Relaxed structures from a DFT study of the gas-phase ligand exchange MoO2I2 + Al(CH3)3 → MoO2(CH3)I + Al(CH3)2I

They can include metastable forms and fragments. Learned potentials proposed many of the starting structures.

A free molecule (1 C, 3 H, 1 I, 1 Mo and 2 O atoms, singlet), relaxed in ωB97X-D3(BJ):
8
pbc="F F F"
Mo 0.474 -0.706 0.447
C -0.381 0.932 -0.529
H -1.188 1.335 0.104
H 0.367 1.719 -0.71
H -0.791 0.59 -1.493
I -1.31 -2.528 0.843
O 1.718 -1.228 -0.526
O 1.112 -0.115 1.865

The products' complex (1 Al, 3 C, 9 H, 2 I, 1 Mo and 2 O atoms, singlet), relaxed in ωB97X-D3(BJ):
18
pbc="F F F"
Mo 0.583 0.294 1.762
I -0.369 2.556 0.423
I -1.527 0.814 3.32
O 0.904 -0.254 0.116
O 1.95 0.79 2.534
Al -0.017 0.505 -1.292
C -1.761 -0.341 -1.449
H -2.23 -0.489 -0.46
H -2.458 0.269 -2.048
H -1.693 -1.33 -1.935
C 1.179 1.079 -2.707
H 1.506 0.226 -3.327
H 2.083 1.562 -2.301
H 0.687 1.802 -3.379
C 0.3 -1.62 2.603
H -0.617 -2.082 2.213
H 1.189 -2.158 2.225
H 0.292 -1.622 3.699

The reactants' complex (1 Al, 3 C, 9 H, 2 I, 1 Mo and 2 O atoms, singlet), relaxed in ωB97X-D3(BJ):
18
pbc="F F F"
Mo -1.265 2.203 -0.518
I -1.238 3.768 -2.531
I -3.602 2.08 0.491
O -0.76 0.661 -0.987
O -0.223 2.785 0.616
Al 0.395 -0.699 0.055
C -0.599 -0.5 1.754
H -1.675 -0.721 1.636
H -0.218 -1.213 2.508
H -0.508 0.503 2.206
C 0.068 -2.321 -1.005
H 0.424 -2.222 -2.045
H -1.003 -2.588 -1.044
H 0.595 -3.189 -0.57
C 2.125 0.226 -0.118
H 2.113 1.243 0.311
H 2.922 -0.326 0.413
H 2.449 0.309 -1.171
